Relaxed structures: P4/nmm Bi2OS2(001) on Pm-3m SrTiO3(100)

1 cell of Bi2OS2(001) on 1 of SrTiO3(100), with [010] along [010]; the film is strained by −1.2% and −1.2% in the plane and +1.2% along its normal. The learned potential PET-MAD placed the film on the substrate, for up to three pairs of terminations. DFT then relaxed up to 6 Å on each side of the interface, with the rest of the substrate held and the rest of the film rigid, and the same atoms of each slab alone.

The interface (8 Bi, 19 O, 8 S, 5 Sr and 5 Ti atoms), relaxed in r2SCAN+rVV10:
45
Lattice="3.902 0 0 0 3.902 0 0 0 60.48" pbc="T T F"
O 1.948 1.948 7.865
Sr 0.004 0.002 8.073
O 3.901 1.949 9.811
Ti 1.952 1.952 9.765
O 1.95 3.9 9.81
Sr 0.002 0.001 11.819
O 1.95 1.949 11.776
O 1.951 0 13.711
O 0 1.951 13.711
Ti 1.951 1.951 13.711
Sr 0 0 15.662
O 1.951 1.951 15.662
O 1.951 0 17.613
O 0 1.951 17.613
Ti 1.951 1.951 17.613
Sr 0 0 19.564
O 1.951 1.951 19.564
O 0.009 1.944 21.507
Ti 1.929 1.971 21.5
O 1.959 3.894 21.507
Sr 3.873 0.027 23.513
O 1.969 1.934 23.457
Ti 1.89 2.012 25.345
O 0.026 1.932 25.383
O 1.97 3.876 25.383
Bi 3.898 0.004 27.934
S 1.964 1.939 27.967
S 0.008 3.895 30.436
Bi 1.961 1.943 31.786
O 0.009 1.943 33.059
O 1.96 3.894 33.057
Bi 0.009 3.893 34.331
S 1.96 1.943 35.71
Bi 1.963 1.945 38.22
S 0.014 3.895 38.636
S 1.958 1.941 41.574
Bi 0.007 3.893 41.99
S 0.008 3.893 44.5
Bi 1.961 1.943 45.878
O 1.96 3.894 47.149
O 0.009 1.943 47.151
Bi 0.009 3.893 48.422
S 1.961 1.944 49.782
Bi 1.954 1.946 52.275
S 0.015 3.897 52.68

The strained slab of P4/nmm Bi2OS2(001) alone (8 Bi, 4 O and 8 S atoms), relaxed in r2SCAN+rVV10:
20
Lattice="3.902 0 0 0 3.902 0 0 0 38.4" pbc="T T F"
S 1.972 1.94 6.622
Bi 0.01 3.892 7.028
S 0.015 3.889 9.523
Bi 1.967 1.938 10.884
O 0.016 1.937 12.157
O 1.966 3.889 12.155
Bi 0.016 3.888 13.428
S 1.967 1.938 14.808
Bi 1.969 1.939 17.318
S 0.02 3.889 17.733
S 1.965 1.936 20.672
Bi 0.013 3.888 21.088
S 0.014 3.888 23.597
Bi 1.967 1.938 24.975
O 0.016 1.937 26.248
O 1.966 3.889 26.246
Bi 0.016 3.888 27.52
S 1.967 1.939 28.88
Bi 1.96 1.941 31.373
S 0.021 3.891 31.778

The interface (8 Bi, 19 O, 8 S, 5 Sr and 5 Ti atoms), relaxed in r2SCAN+rVV10:
45
Lattice="3.902 0 0 0 3.902 0 0 0 60.48" pbc="T T F"
O 1.989 0.035 7.556
O 0.046 1.979 7.562
Ti 1.89 1.905 7.65
Sr 3.867 3.886 9.39
O 1.97 1.957 9.491
O 1.979 0.001 11.442
O 0.022 1.952 11.441
Ti 1.908 1.948 11.458
Sr 0 0 13.38
O 1.951 1.951 13.38
O 1.951 0 15.331
O 0 1.951 15.331
Ti 1.951 1.951 15.331
Sr 0 0 17.282
O 1.951 1.951 17.282
O 1.951 0 19.233
O 0 1.951 19.233
Ti 1.951 1.951 19.233
Sr 3.901 0 21.14
O 1.952 1.951 21.178
O 1.951 0 23.128
O 0.001 1.951 23.128
Ti 1.95 1.949 23.173
Sr 3.901 3.901 24.871
O 1.952 1.951 25.103
S 0.002 3.9 27.875
Bi 1.952 1.949 28.069
S 1.953 1.948 30.576
Bi 0.003 3.899 31.949
O 0.002 1.948 33.22
O 1.954 3.899 33.222
Bi 1.954 1.947 34.493
S 0.003 3.899 35.873
Bi 0.006 3.901 38.383
S 1.958 1.949 38.798
S 0.001 3.897 41.737
Bi 1.951 1.947 42.153
S 1.952 1.947 44.662
Bi 0.003 3.899 46.04
O 0.002 1.948 47.311
O 1.954 3.899 47.313
Bi 1.954 1.947 48.585
S 0.003 3.901 49.945
Bi 3.898 0 52.438
S 1.959 1.951 52.843
